Relaxed structures from a DFT study of interstitial Na at the I1 stacking fault on (0001) in ZnO (P63mc)

They can include metastable forms and reference structures, such as a clean host or a free molecule. Learned potentials proposed many of the starting structures, and made any amorphous part.

A guest at one site (NaO108Zn108, charge +1), relaxed in r2SCAN:
217
Lattice="9.7068 -5.6042 0 0 11.2085 0 -1.6178 0.934 23.4646" pbc="T T T"
Zn 0.002 0.002 0
Zn 3.233 0.002 -0.001
Zn 1.618 2.8 0
O 4.85 -2.793 1.956
O 8.093 -2.804 1.976
O 0.005 0.004 1.986
O 3.23 0.004 1.986
O 6.462 -0.001 1.956
O 1.618 2.796 1.986
O 4.849 2.8 1.976
O 8.092 2.811 1.956
O 0.006 5.598 1.956
O 3.229 5.598 1.956
O 6.48 5.603 1.956
O 1.618 8.411 1.976
Zn 1.618 -0.934 2.603
Zn 4.851 -0.932 2.589
Zn 8.085 -0.924 2.559
Zn -0.001 1.869 2.603
Zn 3.236 1.869 2.603
Zn 6.481 1.867 2.558
Zn 1.618 4.668 2.589
Zn 4.857 4.68 2.559
Zn 8.091 4.672 2.589
Zn -0.007 7.465 2.559
Zn 3.242 7.465 2.559
Zn 6.461 7.471 2.559
O 8.075 -0.91 4.542
O 6.498 1.869 4.542
O 4.868 4.694 4.542
O -0.013 7.449 4.542
O 3.249 7.449 4.542
O 6.444 7.474 4.542
O 4.841 -0.926 4.579
O -0.013 1.876 4.605
O 3.249 1.876 4.605
O 1.618 4.656 4.579
O 8.102 4.678 4.579
O 1.618 10.26 4.605
Zn 8.043 -2.775 5.106
Zn 4.9 2.829 5.106
Zn 1.618 8.353 5.106
Zn 0.003 0.002 5.208
Zn 3.232 0.002 5.208
Zn 6.462 0.013 5.177
Zn 1.618 2.799 5.208
Zn 8.104 2.805 5.177
Zn -0.006 5.591 5.177
Zn 3.242 5.591 5.177
Zn 6.48 5.617 5.177
Zn 4.838 8.409 5.177
O 7.942 -2.716 7.099
O 5.001 2.888 7.099
O 1.618 8.237 7.099
O 0.057 0.034 7.219
O 3.179 0.034 7.219
O 6.427 0.038 7.164
O 1.618 2.737 7.219
O 8.143 2.822 7.164
O -0.01 5.548 7.164
O 3.246 5.548 7.164
O 6.515 5.642 7.164
O 4.799 8.426 7.164
Zn -0.221 1.996 7.665
Zn 3.457 1.996 7.665
Zn 1.618 10.02 7.665
Zn 4.826 -0.918 7.8
Zn 8.035 -0.881 7.807
Zn 6.544 1.889 7.807
Zn 1.618 4.639 7.8
Zn 4.907 4.724 7.807
Zn 8.116 4.687 7.8
Zn -0.019 7.4 7.807
Zn 3.254 7.4 7.807
Zn 6.398 7.493 7.807
Na 1.618 0.935 8.686
O -0.005 1.872 9.741
O 3.241 1.872 9.741
O 1.618 10.269 9.742
O 6.473 -3.736 9.775
O 4.873 -0.944 9.777
O 8.09 -0.934 9.775
O 6.47 1.868 9.775
O 1.618 4.693 9.777
O 4.852 4.67 9.775
O 8.07 4.66 9.777
O 0 7.475 9.775
O 3.236 7.474 9.775
Zn 8.089 -2.801 10.421
Zn 6.481 0.004 10.426
Zn 4.854 2.803 10.422
Zn 8.087 2.793 10.426
Zn -0.007 5.612 10.426
Zn 3.243 5.612 10.426
Zn 6.461 5.608 10.426
Zn 1.618 8.407 10.422
Zn 4.856 8.397 10.426
Zn 3.304 -0.038 10.48
Zn 1.618 2.881 10.48
Zn -0.068 11.17 10.48
O 4.852 -2.801 12.398
O 8.091 -2.802 12.393
O -0.001 0 12.419
O 3.238 0 12.419
O 6.471 0.002 12.398
O 1.618 2.805 12.418
O 4.852 2.802 12.393
O 8.09 2.803 12.398
O 0 5.604 12.397
O 3.236 5.604 12.398
O 6.472 5.606 12.397
O 1.618 8.409 12.393
Zn 6.471 -1.867 13.039
Zn 8.089 0.935 13.043
Zn 6.471 3.737 13.04
Zn 1.618 6.539 13.04
Zn 4.854 6.539 13.043
Zn 8.078 -4.663 13.054
Zn 1.618 0.935 13.057
Zn 4.865 0.941 13.055
Zn -0.011 3.744 13.054
Zn 3.247 3.744 13.054
Zn 0 9.328 13.054
Zn 3.236 9.328 13.055
O 8.088 -4.669 15.016
O 3.235 -1.868 15.018
O 6.472 -1.867 15.007
O 1.618 0.935 15.018
O 4.854 0.936 15.018
O 8.089 0.935 15.011
O -0.001 3.737 15.016
O 3.237 3.737 15.017
O 6.471 3.737 15.008
O 1.618 6.54 15.008
O 4.854 6.539 15.011
O 0 9.34 15.017
Zn 4.856 -2.802 15.652
Zn 8.087 -2.8 15.654
Zn -0.001 0 15.654
Zn 3.237 0 15.655
Zn 6.473 -0.001 15.652
Zn 1.618 2.804 15.654
Zn 4.856 2.804 15.656
Zn 8.086 2.802 15.652
Zn 0.001 5.608 15.652
Zn 3.235 5.608 15.652
Zn 6.469 5.603 15.652
Zn 1.618 8.405 15.656
O 4.854 -2.801 17.622
O 8.089 -2.801 17.623
O 0 0.001 17.623
O 3.235 0.001 17.625
O 6.472 0 17.622
O 1.618 2.803 17.623
O 4.854 2.804 17.625
O 8.089 2.803 17.622
O 0 5.605 17.622
O 3.236 5.605 17.622
O 6.472 5.605 17.622
O 1.618 8.407 17.625
Zn 8.089 -4.669 18.254
Zn 3.236 -1.868 18.254
Zn 6.472 -1.868 18.256
Zn 1.617 0.936 18.255
Zn 4.854 0.935 18.254
Zn 8.089 0.935 18.253
Zn 0 3.736 18.254
Zn 3.235 3.737 18.254
Zn 6.472 3.738 18.255
Zn 1.618 6.538 18.255
Zn 4.854 6.539 18.253
Zn -0.001 9.342 18.254
O 8.091 -4.668 20.228
O 3.236 -1.867 20.229
O 6.473 -1.869 20.229
O 1.615 0.936 20.229
O 4.853 0.935 20.229
O 8.089 0.934 20.228
O 0 3.734 20.228
O 3.233 3.736 20.229
O 6.471 3.737 20.229
O 1.617 6.538 20.229
O 4.854 6.539 20.228
O 0 9.344 20.229
Zn 3.232 0.002 20.85
Zn 4.854 -2.801 20.852
Zn 8.09 -2.802 20.859
Zn 0 0.002 20.859
Zn 6.471 -0.001 20.852
Zn 1.616 2.802 20.859
Zn 4.852 2.804 20.851
Zn 8.09 2.803 20.852
Zn 0 5.601 20.85
Zn 3.236 5.603 20.852
Zn 6.474 5.607 20.85
Zn 1.616 8.408 20.851
O 4.854 -2.799 22.831
O 8.091 -2.803 22.839
O 0 0.003 22.839
O 3.228 0.005 22.828
O 6.469 -0.002 22.831
O 1.616 2.802 22.839
O 4.852 2.805 22.831
O 8.092 2.802 22.831
O 0 5.596 22.828
O 3.237 5.602 22.831
O 6.479 5.609 22.828
O 1.615 8.406 22.831
Zn 3.234 -1.863 23.438
Zn 4.849 0.934 23.438
Zn 6.473 3.741 23.438
Zn -1.615 6.535 23.439
Zn 1.615 6.535 23.438
Zn 4.858 6.538 23.439
Zn 6.473 -1.869 23.454
Zn 3.233 3.735 23.454
Zn 0 9.344 23.454

A guest at one site (NaO108Zn108, charge +1), relaxed in r2SCAN:
217
Lattice="9.7068 -5.6042 0 0 11.2085 0 -1.6178 0.934 23.4646" pbc="T T T"
Zn 4.855 -2.801 0.004
Zn 8.088 -2.8 0.002
Zn 0 0 0.004
Zn 3.238 0 0.004
Zn 6.472 0.001 0.004
Zn 1.619 2.804 0.004
Zn 4.855 2.804 0.003
Zn 8.09 2.803 0.004
Zn 0 5.606 0.004
Zn 3.237 5.605 0.004
Zn 6.471 5.605 0.004
Zn 1.618 8.406 0.003
O 4.855 -2.801 1.978
O 8.089 -2.801 1.976
O 0 0.001 1.978
O 3.237 0 1.978
O 6.472 0 1.978
O 1.618 2.803 1.978
O 4.853 2.804 1.977
O 8.091 2.804 1.978
O 0 5.606 1.977
O 3.236 5.604 1.978
O 6.471 5.605 1.977
O 1.617 8.407 1.977
Zn 6.472 -3.736 2.602
Zn 1.619 -0.932 2.601
Zn 4.854 -0.933 2.605
Zn 8.091 -0.933 2.602
Zn 0 1.869 2.6
Zn 3.236 1.868 2.601
Zn 6.472 1.869 2.598
Zn 1.617 4.671 2.602
Zn 4.854 4.671 2.605
Zn 8.089 4.672 2.602
Zn 0.001 7.473 2.605
Zn 3.236 7.473 2.598
O 6.474 -3.737 4.58
O 1.62 -0.93 4.58
O 4.855 -0.933 4.585
O 8.093 -0.933 4.58
O 0.001 1.869 4.579
O 3.235 1.867 4.58
O 6.472 1.869 4.576
O 1.616 4.671 4.581
O 4.853 4.671 4.585
O 8.089 4.674 4.581
O 0.001 7.475 4.585
O 3.236 7.474 4.576
Zn 8.091 -2.801 5.197
Zn 0.001 0.002 5.197
Zn 3.237 0.001 5.203
Zn 6.476 0.003 5.194
Zn 1.618 2.803 5.197
Zn 4.854 2.799 5.194
Zn 8.086 2.806 5.194
Zn 0.001 5.606 5.203
Zn 3.232 5.607 5.194
Zn 6.472 5.605 5.203
Zn 1.622 8.41 5.194
Zn 4.855 8.403 5.194
O 8.092 -2.802 7.18
O 0.001 0.004 7.18
O 3.241 -0.001 7.189
O 6.483 0.005 7.177
O 1.617 2.802 7.18
O 4.852 2.792 7.177
O 8.081 2.811 7.177
O 0.001 5.611 7.189
O 3.226 5.609 7.177
O 6.468 5.603 7.189
O 1.627 8.415 7.177
O 4.856 8.397 7.177
Zn 6.477 -3.734 7.795
Zn 1.615 -0.929 7.795
Zn 4.869 -0.941 7.77
Zn 8.091 -0.938 7.795
Zn 0.001 1.869 7.799
Zn 3.232 1.871 7.795
Zn 6.472 1.869 7.8
Zn 1.617 4.667 7.795
Zn 4.839 4.663 7.77
Zn 8.093 4.675 7.795
Zn 0.001 7.491 7.77
Zn 3.236 7.474 7.8
O 6.487 -3.741 9.786
O 4.894 -0.956 9.754
O 1.617 -0.917 9.786
O 8.103 -0.943 9.786
O 0.001 1.869 9.784
O 3.222 1.863 9.786
O 6.472 1.869 9.79
O 4.815 4.648 9.754
O 1.606 4.662 9.786
O 8.092 4.688 9.786
O 0.001 7.519 9.755
O 3.237 7.474 9.79
Zn 3.279 -0.023 10.319
Zn 6.43 5.581 10.319
Zn 0.001 5.654 10.319
Zn 8.099 -2.806 10.411
Zn 0.001 0.011 10.411
Zn 6.488 -0.003 10.397
Zn 1.61 2.798 10.411
Zn 4.843 2.792 10.397
Zn 8.086 2.819 10.397
Zn 3.221 5.602 10.397
Zn 1.623 8.423 10.397
Zn 4.866 8.396 10.397
O 3.383 -0.083 12.318
O 6.326 5.521 12.318
O 0.001 5.774 12.318
O 8.148 -2.835 12.431
O 6.525 -0.02 12.388
O 0.001 0.068 12.431
O 1.561 2.77 12.431
O 4.81 2.768 12.387
O 8.082 2.859 12.387
O 3.184 5.584 12.387
O 4.899 8.372 12.388
O 1.627 8.463 12.388
Zn 1.841 0.807 12.888
Zn 0.001 3.994 12.888
Zn 7.868 6.411 12.888
Zn 6.503 -1.885 13.022
Zn 4.927 0.915 13.028
Zn 8.071 1.008 13.028
Zn 3.206 3.719 13.022
Zn 6.419 3.684 13.028
Zn 4.782 6.52 13.028
Zn 1.638 6.612 13.028
Zn 3.29 9.289 13.028
Zn 0.001 9.377 13.022
Na 0.001 1.869 13.901
O 3.235 -1.866 14.997
O 6.455 -1.857 14.998
O 1.623 0.932 14.96
O 4.853 0.936 14.997
O 8.09 0.933 14.997
O 0.001 3.742 14.96
O 3.254 3.747 14.998
O 6.474 3.738 14.997
O 1.619 6.537 14.997
O 4.856 6.54 14.997
O 8.086 6.537 14.96
O 0.001 9.321 14.998
Zn 3.237 0.001 15.641
Zn 6.469 0.01 15.645
Zn 4.864 2.801 15.645
Zn 8.084 2.796 15.645
Zn 0.001 5.605 15.641
Zn 3.24 5.614 15.645
Zn 6.472 5.605 15.64
Zn 1.625 8.4 15.645
Zn 4.845 8.406 15.645
Zn 8.024 -2.763 15.701
Zn 1.685 2.841 15.7
Zn 0.001 11.133 15.7
O 4.855 -2.801 17.612
O 8.089 -2.801 17.635
O 0.001 -0.001 17.635
O 3.234 0.002 17.607
O 6.473 0 17.612
O 1.62 2.804 17.635
O 4.854 2.803 17.612
O 8.091 2.804 17.613
O 0.001 5.602 17.607
O 3.236 5.604 17.613
O 6.475 5.607 17.607
O 1.618 8.408 17.612
Zn 3.236 -1.867 18.255
Zn 6.459 -1.86 18.272
Zn 1.627 0.93 18.273
Zn 4.854 0.935 18.255
Zn 8.09 0.934 18.255
Zn 0.001 3.746 18.273
Zn 3.25 3.745 18.272
Zn 6.472 3.737 18.255
Zn 1.619 6.539 18.255
Zn 4.855 6.539 18.255
Zn 8.082 6.535 18.273
Zn 0.001 9.326 18.272
O 8.089 -4.67 20.233
O 3.236 -1.867 20.222
O 6.471 -1.867 20.233
O 1.619 0.934 20.233
O 4.854 0.935 20.222
O 8.09 0.935 20.222
O 0.001 3.737 20.233
O 3.237 3.737 20.233
O 6.472 3.737 20.222
O 1.618 6.539 20.222
O 4.855 6.539 20.222
O 0.001 9.34 20.233
Zn 8.089 -2.801 20.87
Zn 0.001 0 20.871
Zn 3.24 -0.001 20.867
Zn 6.472 0.004 20.865
Zn 1.62 2.803 20.871
Zn 4.857 2.801 20.866
Zn 8.087 2.801 20.865
Zn 0.001 5.609 20.867
Zn 3.236 5.608 20.865
Zn 6.469 5.603 20.867
Zn 1.621 8.406 20.866
Zn 4.852 8.405 20.865
O 4.853 -2.802 22.835
O 8.09 -2.801 22.839
O 0.001 0.001 22.839
O 3.237 0 22.836
O 6.472 0.002 22.835
O 1.619 2.803 22.839
O 4.855 2.803 22.836
O 8.089 2.803 22.834
O 0.001 5.606 22.836
O 3.236 5.606 22.834
O 6.471 5.605 22.836
O 1.619 8.407 22.836

A guest at one site (NaO108Zn108, charge +1), relaxed in r2SCAN:
217
Lattice="9.7068 -5.6042 0 0 11.2085 0 -1.6178 0.934 23.4646" pbc="T T T"
Zn 9.704 -5.603 0.013
Zn 8.092 -2.802 0.005
Zn 1.612 2.801 0
Zn 8.088 2.81 0.001
Zn 6.472 5.603 0.004
O 4.849 -2.797 1.959
O 8.097 -2.803 1.988
O -0.004 0.002 2.003
O 3.226 -0.001 1.984
O 6.467 -0.001 1.965
O 1.608 2.801 1.987
O 4.845 2.803 1.96
O 8.084 2.812 1.986
O -0.002 5.607 1.965
O 3.229 5.608 1.969
O 6.472 5.601 1.989
O 1.616 8.421 1.979
Zn 6.464 -3.728 2.563
Zn 1.614 -0.929 2.613
Zn 4.852 -0.934 2.576
Zn 8.086 -0.926 2.573
Zn -0.001 1.868 2.615
Zn 3.235 1.872 2.578
Zn 6.458 1.867 2.566
Zn 1.613 4.676 2.579
Zn 4.842 4.666 2.57
Zn 8.086 4.673 2.611
Zn 0.001 7.472 2.564
Zn 3.236 7.476 2.57
O 6.463 -3.722 4.546
O 6.45 1.864 4.549
O 0.004 7.466 4.546
O 1.61 -0.924 4.618
O 4.857 -0.936 4.561
O 8.088 -0.924 4.555
O 0.001 1.863 4.62
O 3.242 1.876 4.564
O 1.614 4.682 4.563
O 4.835 4.661 4.552
O 8.084 4.672 4.616
O 3.239 7.475 4.553
Zn 8.081 2.764 5.127
Zn 6.43 5.625 5.128
Zn 8.066 -2.785 5.155
Zn 3.258 0.015 5.158
Zn 6.472 0.003 5.171
Zn 1.639 2.821 5.159
Zn 4.855 2.807 5.194
Zn -0.006 5.606 5.175
Zn 3.234 5.613 5.171
Zn 1.618 8.386 5.156
Zn 4.847 8.408 5.175
Zn -0.009 11.208 5.213
O 8.057 -2.78 7.144
O 8.076 2.726 7.114
O 6.395 5.638 7.114
O 1.617 8.375 7.144
O 3.287 0.026 7.155
O 6.486 -0.001 7.153
O 1.662 2.841 7.155
O 4.863 2.812 7.181
O -0.008 5.608 7.158
O 3.238 5.625 7.153
O 4.848 8.405 7.157
O -0.029 11.196 7.283
Zn 7.899 4.565 7.592
Zn 1.737 -0.988 7.676
Zn 0.008 2.005 7.675
Zn 6.461 -3.729 7.795
Zn 4.896 -0.948 7.762
Zn 8.09 -0.918 7.801
Zn 6.454 1.842 7.811
Zn 3.251 1.882 7.806
Zn 1.622 4.722 7.761
Zn 4.818 4.676 7.81
Zn -0.003 7.467 7.795
Zn 3.246 7.473 7.802
Zn -0.154 11.125 9.38
O 7.944 4.591 9.635
O 4.943 -0.976 9.747
O 1.637 -0.891 9.701
O 0.042 1.871 9.701
O 1.622 4.776 9.747
O 6.501 -3.754 9.769
O 8.129 -0.95 9.777
O 6.453 1.849 9.786
O 3.203 1.854 9.799
O 4.824 4.671 9.786
O -0.005 7.515 9.77
O 3.237 7.523 9.778
Zn 8.117 -2.824 10.417
Zn 3.407 -0.039 10.352
Zn 6.531 -0.011 10.432
Zn 4.85 2.805 10.429
Zn 8.069 2.79 10.437
Zn 1.666 2.977 10.351
Zn 6.447 5.601 10.436
Zn -0.012 5.657 10.431
Zn 3.252 5.669 10.432
Zn 1.608 8.449 10.418
Zn 4.889 8.377 10.431
Na 1.175 0.684 11.221
O 4.85 -2.787 12.401
O 8.103 -2.811 12.389
O 3.18 0.044 12.371
O 6.472 0.002 12.401
O 1.623 2.739 12.371
O 4.854 2.807 12.402
O 8.101 2.819 12.402
O 0.007 5.602 12.401
O 3.233 5.612 12.401
O 6.487 5.614 12.402
O 1.613 8.43 12.389
O 0.089 0.056 12.897
Zn 6.488 -1.873 13.042
Zn 3.229 -1.841 13.041
Zn 4.85 0.932 13.033
Zn 8.094 0.944 13.047
Zn 0.016 3.724 13.04
Zn 3.227 3.742 13.032
Zn 4.86 6.545 13.046
Zn 1.617 6.563 13.043
Zn 8.099 -4.669 13.103
Zn 6.475 3.743 13.055
Zn 0.002 9.356 13.104
Zn 1.746 1.012 13.465
O 3.237 -1.857 15.013
O 6.47 -1.862 15.01
O 4.844 0.93 15.005
O 8.081 0.933 15.011
O 0.006 3.739 15.012
O 3.223 3.738 15.005
O 6.458 3.734 15.022
O 1.619 6.542 15.011
O 4.844 6.54 15.011
O 8.046 6.561 15.091
O -0.005 9.299 15.093
O 1.668 0.968 15.337
Zn 4.858 -2.804 15.65
Zn -0.004 5.617 15.65
Zn 8.087 -2.782 15.68
Zn 6.47 0.002 15.653
Zn 4.839 2.799 15.655
Zn 8.068 2.792 15.68
Zn 3.233 5.609 15.653
Zn 6.448 5.599 15.68
Zn 1.63 8.402 15.681
Zn -0.042 11.189 15.657
Zn 3.309 -0.042 15.771
Zn 1.614 2.895 15.77
O 4.851 -2.802 17.622
O 8.084 -2.787 17.649
O 6.467 0.004 17.625
O 4.846 2.803 17.628
O 8.075 2.797 17.65
O -0.005 5.609 17.623
O 3.233 5.605 17.625
O 6.456 5.603 17.649
O 3.258 -0.013 17.718
O 1.614 2.836 17.717
O 1.625 8.402 17.652
O -0.016 11.205 17.65
Zn 8.08 -4.665 18.262
Zn 6.46 -1.862 18.268
Zn 1.605 0.932 18.253
Zn 4.872 0.949 18.296
Zn 8.086 0.931 18.269
Zn 6.464 3.738 18.273
Zn -0.023 3.756 18.301
Zn 3.253 3.752 18.298
Zn 1.613 6.531 18.266
Zn 4.846 6.544 18.269
Zn -0.005 9.339 18.261
Zn 3.24 9.318 18.302
O 8.081 -4.666 20.241
O 6.465 -1.866 20.242
O 1.61 0.936 20.239
O 8.086 0.935 20.243
O 6.466 3.74 20.247
O 1.613 6.537 20.24
O 4.849 6.543 20.243
O -0.006 9.341 20.241
O 4.858 0.941 20.263
O -0.012 3.743 20.267
O 3.238 3.743 20.266
O 3.236 9.334 20.27
Zn 4.857 -2.804 20.881
Zn 8.079 -2.805 20.875
Zn -0.007 0.004 20.859
Zn 3.227 0.006 20.856
Zn 6.473 -0.003 20.872
Zn 1.612 2.8 20.862
Zn 4.856 2.808 20.882
Zn 8.085 2.806 20.863
Zn -0.004 5.611 20.875
Zn 3.233 5.615 20.873
Zn 6.469 5.609 20.868
Zn 1.606 8.406 20.865
O -0.009 0.006 22.842
O 3.227 0.007 22.838
O 6.469 -0.003 22.848
O 1.609 2.802 22.844
O 8.085 2.808 22.844
O -0.003 5.604 22.85
O 3.235 5.612 22.848
O 6.471 5.609 22.848
O 1.608 8.409 22.842
O 4.855 -2.802 22.857
O 8.085 -2.805 22.853
O 4.855 2.807 22.856
Zn 3.229 -1.863 23.442
Zn 4.847 0.933 23.449
Zn 3.227 3.738 23.445
Zn 1.609 0.935 23.462
Zn 8.085 0.938 23.451
Zn 1.613 6.543 23.455
Zn -0.004 9.35 23.458
